Relaxed structures from a DFT study of an adatom of Al on free-standing monolayer PdSe2 (pentagonal)

They can include metastable forms and reference structures, such as a clean host or a free molecule. Learned potentials proposed many of the starting structures, and made any amorphous part.

A slab (AlPd24Se48, charge +1), relaxed in HSE06:
73
Lattice="17.0428 11.6918 0 -17.0428 11.6918 0 0 0 17" pbc="T T F"
Se -1.406 1.623 6.77
Se -2.872 4.468 7.283
Se -1.248 7.304 7.537
Se 10.095 13.097 7.529
Se -6.972 7.298 7.594
Se 8.468 16.031 7.615
Se 2.822 4.273 7.695
Se 4.425 7.224 7.714
Se 2.849 10.148 7.701
Se 8.545 10.133 7.696
Se 14.342 10.098 7.709
Se -8.557 10.196 7.737
Se -2.847 10.216 7.667
Se 4.444 13.078 7.727
Se 10.148 7.261 7.78
Se -6.942 13.121 7.777
Se -1.229 13.105 7.752
Se -8.525 16.008 7.768
Se -2.817 16.043 7.835
Se 2.842 15.991 7.815
Se -12.707 13.032 7.862
Se -1.115 18.936 7.946
Se 4.438 18.917 7.885
Pd -0.687 3.669 8.021
Pd 13.561 12.467 7.978
Se -14.245 10.117 8.099
Pd -3.482 6.608 8.228
Pd 10.727 15.354 8.198
Pd 2.183 6.52 8.386
Pd -9.143 6.559 8.432
Pd -6.315 9.5 8.402
Pd -0.628 9.488 8.388
Pd 5.069 9.459 8.445
Pd 10.793 9.517 8.432
Pd 7.921 12.382 8.381
Pd 5.019 3.6 8.506
Pd 7.91 6.551 8.483
Al 15.95 11.949 8.549
Pd -9.165 12.417 8.515
Pd -3.461 12.423 8.471
Pd 2.229 12.369 8.476
Pd -6.298 15.344 8.523
Pd 5.078 15.298 8.495
Pd -11.977 9.449 8.639
Pd -0.606 15.305 8.569
Pd -3.397 18.283 8.573
Se -4.045 3.008 8.736
Pd 2.249 18.182 8.672
Pd -14.859 12.364 8.807
Pd -0.5 21.113 8.895
Se -0.087 5.822 8.982
Se -5.687 5.876 8.979
Se 11.424 11.807 9.01
Se 1.43 2.971 9.115
Se -4.086 8.794 9.101
Se 1.577 8.751 9.136
Se 7.325 14.612 9.137
Se 5.672 5.845 9.183
Se -9.718 8.778 9.244
Se 7.293 8.786 9.198
Se -5.681 11.708 9.202
Se 0 11.687 9.202
Se 5.713 11.691 9.169
Se -9.785 14.645 9.25
Se -11.365 11.708 9.312
Se -4.084 14.639 9.266
Se 1.619 14.578 9.272
Se 5.732 17.511 9.278
Se -5.641 17.584 9.25
Se -4.037 20.545 9.252
Se 0.036 17.481 9.416
Se 1.692 20.34 9.599
Se 0.313 23.158 10.23

A slab (AlPd24Se48, net moment 1 μB), relaxed in HSE06:
73
Lattice="17.0428 11.6918 0 -17.0428 11.6918 0 0 0 17" pbc="T T F"
Se -1.257 1.708 6.755
Se -2.893 4.459 7.491
Se -1.231 7.318 7.702
Se -6.966 7.304 7.802
Se -2.847 10.236 7.831
Se 10.092 13.102 7.827
Se 8.487 16.038 7.848
Se 2.834 4.302 7.858
Se 4.427 7.245 7.895
Se 10.134 7.263 7.938
Se 14.365 10.107 7.883
Se -8.555 10.205 7.922
Se 2.843 10.171 7.894
Se 8.529 10.164 7.9
Se -6.941 13.134 7.945
Se -1.229 13.129 7.924
Se 4.441 13.097 7.937
Se -8.524 16.024 7.945
Se -12.685 13.057 8.008
Se 2.845 16.016 8.001
Se -2.816 16.066 8.006
Pd -0.668 3.692 8.147
Se 4.44 18.939 8.077
Se -1.143 18.964 8.104
Se -14.234 10.128 8.248
Pd 13.506 12.477 8.17
Pd -3.46 6.63 8.395
Pd 10.744 15.367 8.466
Pd 2.186 6.54 8.564
Pd -9.137 6.572 8.641
Pd -6.312 9.516 8.583
Pd -0.63 9.506 8.557
Pd 5.057 9.475 8.641
Pd 10.758 9.515 8.636
Al 15.814 12.142 8.645
Pd -3.459 12.443 8.635
Pd 7.896 12.406 8.617
Pd 5.025 3.62 8.673
Pd 7.901 6.563 8.659
Pd -9.16 12.429 8.689
Pd 2.22 12.392 8.666
Pd -0.608 15.329 8.741
Pd 5.075 15.319 8.698
Pd -6.298 15.357 8.693
Pd -3.414 18.3 8.745
Pd -11.971 9.471 8.819
Pd -14.848 12.386 8.913
Pd 2.247 18.21 8.852
Se -4.007 3.057 9.041
Pd -0.506 21.13 9.012
Se 1.432 2.977 9.242
Se -0.084 5.838 9.158
Se -5.648 5.893 9.175
Se -4.079 8.815 9.269
Se 1.566 8.765 9.315
Se 11.353 11.762 9.311
Se 5.667 5.862 9.366
Se -9.715 8.797 9.437
Se 7.282 8.795 9.383
Se -5.675 11.725 9.367
Se -0.01 11.707 9.378
Se 5.688 11.702 9.388
Se 7.316 14.637 9.364
Se -9.783 14.657 9.422
Se -4.083 14.656 9.431
Se -5.656 17.597 9.418
Se -4.037 20.568 9.418
Se -11.365 11.732 9.476
Se 1.612 14.604 9.452
Se 5.731 17.531 9.472
Se 0.024 17.515 9.573
Se 1.682 20.379 9.758
Se -16.785 11.535 10.245

A slab (AlPd24Se48, net moment 1 μB), relaxed in HSE06:
73
Lattice="17.0428 11.6918 0 -17.0428 11.6918 0 0 0 17" pbc="T T F"
Se -1.372 1.624 6.737
Se -2.867 4.463 7.216
Se 10.093 13.094 7.414
Se -6.971 7.294 7.518
Se -1.245 7.303 7.485
Se 14.344 10.143 7.491
Se 8.468 16.03 7.511
Se 2.81 4.274 7.633
Se 4.416 7.221 7.633
Se 2.835 10.147 7.627
Se 8.533 10.135 7.562
Se -2.85 10.206 7.626
Se 4.425 13.08 7.63
Se 10.133 7.233 7.654
Se -8.562 10.186 7.673
Se -6.945 13.106 7.703
Se -1.243 13.085 7.707
Se -8.534 15.997 7.681
Se 2.83 15.995 7.718
Se -12.708 13.033 7.786
Se -2.821 16.006 7.769
Se -1.182 18.852 7.761
Se 4.415 18.942 7.811
Pd 13.576 12.46 7.876
Pd -0.684 3.675 7.968
Se -14.258 10.122 8.091
Pd 10.728 15.345 8.098
Pd -3.481 6.601 8.16
Pd 2.181 6.523 8.322
Pd -9.147 6.552 8.34
Pd -6.321 9.491 8.339
Pd -0.63 9.483 8.343
Pd 5.062 9.458 8.347
Pd 10.786 9.499 8.264
Pd 7.916 12.382 8.261
Pd 5.012 3.6 8.428
Pd 7.897 6.547 8.376
Al 16.102 11.813 8.4
Pd -9.169 12.409 8.442
Pd -3.475 12.406 8.427
Pd 2.221 12.369 8.404
Pd -6.314 15.332 8.448
Pd 5.069 15.298 8.385
Pd -3.435 18.244 8.437
Pd -0.607 15.285 8.506
Pd -11.979 9.46 8.589
Pd 2.239 18.191 8.594
Se -4.047 2.993 8.652
Pd -0.571 21.102 8.742
Pd -14.853 12.384 8.772
Se -0.083 5.824 8.931
Se -5.685 5.858 8.889
Se 11.437 11.771 8.855
Se -4.097 8.778 9.046
Se 7.319 14.61 9.023
Se -4.025 20.539 9.026
Se 1.422 2.976 9.068
Se 5.668 5.847 9.101
Se 1.579 8.751 9.075
Se 7.294 8.788 9.074
Se -5.699 11.697 9.144
Se 5.711 11.692 9.057
Se -9.721 8.763 9.175
Se -11.369 11.718 9.246
Se 0.001 11.681 9.153
Se -9.794 14.639 9.165
Se -4.105 14.624 9.208
Se 1.625 14.584 9.192
Se 5.722 17.51 9.168
Se -5.677 17.579 9.165
Se -0.003 17.493 9.295
Se 1.671 20.333 9.559
Se -16.73 11.666 10.263

A slab (AlPd24Se48, charge -1), relaxed in HSE06:
73
Lattice="17.0428 11.6918 0 -17.0428 11.6918 0 0 0 17" pbc="T T F"
Se -1.416 1.892 6.803
Se -2.92 4.557 7.609
Se 14.726 10.207 7.593
Se 2.849 4.326 7.903
Se 4.428 7.249 8.023
Se -1.265 7.369 7.981
Se 8.57 10.148 7.988
Se 10.181 13.036 7.997
Se -6.964 7.27 8.143
Se 2.828 10.202 8.144
Al 16.306 11.822 8.085
Pd 13.718 12.476 8.064
Se -12.657 13.02 8.085
Pd -0.693 3.776 8.202
Se 4.426 13.104 8.241
Se -8.482 15.996 8.208
Se 8.495 16.008 8.156
Se 10.165 7.172 8.272
Se -8.543 10.161 8.253
Se -2.869 10.237 8.264
Se -6.929 13.079 8.296
Se -1.273 13.133 8.411
Se 2.825 16.006 8.426
Se 4.408 18.893 8.439
Se -14.268 10.053 8.48
Se -2.844 16.041 8.526
Pd 10.776 15.305 8.648
Se -1.316 18.97 8.578
Pd 2.19 6.544 8.692
Pd -3.479 6.63 8.697
Pd 5.01 3.601 8.766
Pd 10.768 9.432 8.843
Pd 5.066 9.466 8.795
Pd 7.972 12.355 8.81
Pd 7.889 6.534 8.86
Pd -0.63 9.509 8.902
Pd -14.862 12.368 8.929
Se -3.973 2.937 8.992
Pd -9.138 6.536 8.97
Pd -6.317 9.47 8.968
Pd -9.177 12.394 8.951
Pd 2.223 12.389 9.022
Pd 5.083 15.293 9.044
Pd -11.996 9.444 9.087
Pd -3.493 12.415 9.116
Pd -6.317 15.311 9.09
Se 1.409 2.964 9.21
Se 11.712 11.646 9.243
Pd -0.625 15.32 9.216
Pd 2.206 18.212 9.239
Se -0.062 5.836 9.328
Pd -3.53 18.251 9.316
Pd -0.55 21.143 9.288
Se -5.64 5.815 9.46
Se 5.632 5.838 9.496
Se 1.595 8.739 9.542
Se 7.304 8.798 9.484
Se 5.753 11.658 9.573
Se -9.833 14.635 9.609
Se 7.344 14.566 9.637
Se -9.749 8.768 9.744
Se -4.089 8.772 9.67
Se -11.418 11.734 9.657
Se -5.726 11.68 9.779
Se 0.012 11.68 9.778
Se 5.739 17.5 9.82
Se -4.125 14.618 9.924
Se 1.617 14.584 9.881
Se -5.769 17.546 9.893
Se -0.018 17.54 9.98
Se 12.713 8.722 10.1
Se 1.619 20.412 10.084
Se -16.884 11.719 10.197

A slab (AlPd24Se48, charge +1), relaxed in rev-vdW-DF2:
73
Lattice="17.0348 11.7633 0 -17.0348 11.7633 0 0 0 18" pbc="T T F"
Se -1.379 1.638 7.227
Se -2.889 4.498 7.756
Se -1.246 7.355 8
Se 10.102 13.175 8.03
Se -6.965 7.338 8.075
Se -2.86 10.28 8.127
Se 8.461 16.128 8.108
Se 2.804 4.306 8.164
Se 4.421 7.274 8.19
Se 10.139 7.308 8.242
Se 2.836 10.214 8.181
Se 8.531 10.202 8.181
Se 14.336 10.159 8.16
Se -8.566 10.257 8.195
Se -6.941 13.201 8.229
Se -1.227 13.189 8.209
Se 4.446 13.161 8.205
Se -8.536 16.11 8.224
Se -12.713 13.12 8.315
Se -2.825 16.144 8.277
Se 2.832 16.092 8.279
Se 4.434 19.035 8.337
Se -1.119 19.065 8.398
Pd -0.691 3.686 8.514
Se -14.262 10.182 8.544
Pd 13.578 12.533 8.497
Pd -3.483 6.644 8.735
Pd 10.728 15.44 8.73
Pd -9.143 6.594 8.941
Pd 2.172 6.559 8.893
Pd -0.636 9.544 8.888
Pd -6.319 9.553 8.902
Pd 10.792 9.568 8.934
Pd 7.921 12.454 8.911
Pd 5.004 3.618 9.003
Pd 7.899 6.588 8.982
Pd 5.062 9.514 8.958
Al 15.984 12.021 9.025
Pd 2.222 12.443 8.982
Pd -9.171 12.487 8.998
Pd -3.466 12.497 8.957
Pd -6.302 15.434 9.005
Pd 5.071 15.389 9.002
Pd -11.985 9.505 9.122
Pd -0.612 15.4 9.052
Pd -3.404 18.392 9.053
Pd 2.236 18.295 9.156
Se -4.024 3.017 9.293
Pd -14.873 12.438 9.289
Pd -0.51 21.256 9.382
Se -0.105 5.848 9.511
Se -5.686 5.903 9.535
Se 1.413 2.98 9.644
Se -4.083 8.84 9.634
Se 11.433 11.856 9.561
Se 5.657 5.869 9.718
Se 1.57 8.796 9.678
Se 7.29 8.827 9.741
Se -5.691 11.771 9.723
Se -0.016 11.752 9.732
Se 5.7 11.753 9.716
Se 7.322 14.694 9.693
Se -9.719 8.825 9.768
Se -11.378 11.771 9.827
Se -9.783 14.722 9.768
Se -4.081 14.72 9.777
Se 1.616 14.662 9.802
Se 5.713 17.614 9.808
Se -5.651 17.676 9.769
Se -4.03 20.655 9.771
Se 0.016 17.585 9.931
Se 1.695 20.456 10.116
Se 0.311 23.303 10.773

A slab (AlPd24Se48, net moment 1 μB), relaxed in rev-vdW-DF2:
73
Lattice="17.0348 11.7633 0 -17.0348 11.7633 0 0 0 18" pbc="T T F"
Se -1.376 1.808 7.235
Se -2.9 4.572 7.88
Se 14.546 10.236 8.113
Se -1.247 7.405 8.219
Se 10.133 13.161 8.199
Se 2.806 4.336 8.276
Se -6.967 7.339 8.313
Se 4.421 7.293 8.343
Se 8.563 10.209 8.324
Se 8.465 16.13 8.329
Se -8.565 10.247 8.434
Se 2.83 10.246 8.409
Se -2.866 10.3 8.433
Se -12.712 13.118 8.427
Se -8.514 16.103 8.433
Se 10.161 7.268 8.485
Pd 13.673 12.566 8.515
Se -6.935 13.185 8.487
Se 4.434 13.177 8.46
Pd -0.69 3.767 8.597
Se -1.245 13.201 8.568
Se 2.816 16.1 8.601
Se 4.407 19.025 8.62
Al 16.226 11.887 8.696
Se -2.834 16.13 8.656
Se -1.211 19.056 8.744
Se -14.285 10.144 8.75
Pd -3.482 6.673 8.942
Pd 10.748 15.43 8.893
Pd 4.99 3.622 9.13
Pd 2.176 6.579 9.054
Pd 5.069 9.522 9.129
Pd 10.809 9.535 9.11
Pd 7.951 12.449 9.093
Pd -9.144 6.592 9.178
Pd 7.894 6.582 9.158
Pd -6.325 9.545 9.166
Pd -0.632 9.564 9.157
Pd -9.184 12.481 9.204
Pd -11.998 9.507 9.343
Pd -3.484 12.493 9.298
Pd 2.224 12.455 9.27
Pd -6.316 15.415 9.292
Pd 5.076 15.391 9.267
Se -3.988 3.003 9.368
Pd -14.902 12.438 9.355
Pd -0.616 15.397 9.415
Pd -3.465 18.359 9.442
Pd 2.217 18.307 9.472
Se 11.578 11.815 9.618
Pd -0.537 21.242 9.632
Se 1.386 2.982 9.701
Se -5.667 5.878 9.729
Se -0.096 5.874 9.692
Se 5.642 5.869 9.863
Se -4.093 8.833 9.909
Se 1.586 8.795 9.891
Se 7.306 8.834 9.878
Se 5.734 11.743 9.908
Se -9.814 14.72 9.939
Se 7.343 14.679 9.904
Se -9.735 8.825 10.001
Se -0.002 11.748 10.047
Se -11.412 11.79 9.99
Se -5.722 11.757 10.012
Se -4.115 14.703 10.131
Se 1.626 14.662 10.132
Se 5.725 17.611 10.068
Se -5.72 17.654 10.097
Se -4.111 20.604 10.112
Se -0.003 17.601 10.256
Se 1.661 20.492 10.394
Se -16.853 11.692 10.765

A slab (AlPd24Se48, charge -1), relaxed in rev-vdW-DF2:
73
Lattice="17.0348 11.7633 0 -17.0348 11.7633 0 0 0 18" pbc="T T F"
Se -0.608 2.103 7.226
Se -2.873 4.396 8.526
Se 2.88 4.398 8.787
Se -6.927 7.287 8.807
Se -1.184 7.33 8.78
Se -8.522 10.236 8.833
Se -12.599 13.177 8.783
Se -14.235 10.198 8.94
Se -2.83 10.268 8.861
Se -6.898 13.196 8.908
Se 8.522 16.077 8.928
Se 4.42 19.035 8.933
Se 4.439 7.308 8.973
Se 2.822 10.233 9.006
Se -1.221 13.205 8.999
Se 4.432 13.158 9.028
Se -8.507 16.134 8.972
Se 2.82 16.098 9.004
Pd -0.548 3.768 9.093
Se 10.13 7.303 9.082
Se 8.5 10.211 9.073
Se 14.211 10.253 9.127
Se 10.123 13.089 9.06
Se -2.839 16.152 9.072
Se -1.257 19.097 9.143
Al -1.356 1.146 9.171
Pd -3.428 6.601 9.442
Pd 5.055 3.641 9.624
Pd -9.124 6.578 9.642
Pd -11.979 9.521 9.639
Pd -6.295 9.522 9.59
Pd -14.804 12.479 9.598
Pd -9.135 12.468 9.622
Pd 10.778 15.387 9.615
Pd 2.2 6.588 9.669
Pd -0.627 9.541 9.667
Pd -3.457 12.478 9.702
Pd 5.059 15.408 9.749
Pd 7.884 6.583 9.785
Pd 5.036 9.527 9.797
Pd 2.202 12.466 9.79
Pd 7.863 12.463 9.793
Pd -6.297 15.412 9.764
Pd -0.617 15.425 9.821
Pd 2.22 18.344 9.778
Pd 10.699 9.527 9.921
Pd 13.455 12.423 9.851
Pd -3.475 18.367 9.903
Pd -0.596 21.305 9.917
Se 1.528 2.974 10.173
Se -3.93 3.014 10.269
Se -5.611 5.869 10.265
Se -0.074 5.855 10.34
Se -4.065 8.805 10.334
Se -11.379 11.78 10.344
Se -9.74 8.831 10.379
Se -5.688 11.74 10.413
Se -9.773 14.682 10.435
Se 5.645 5.852 10.483
Se 1.563 8.798 10.494
Se -0.031 11.757 10.527
Se -4.083 14.689 10.543
Se 7.293 14.721 10.509
Se 5.696 17.657 10.46
Se 7.248 8.807 10.588
Se 5.645 11.764 10.586
Se 1.611 14.705 10.568
Se -5.707 17.632 10.614
Se 0.014 17.652 10.614
Se 1.657 20.586 10.572
Se -16.919 11.789 10.701
Se -4.09 20.603 10.685
Se 11.184 11.777 10.774
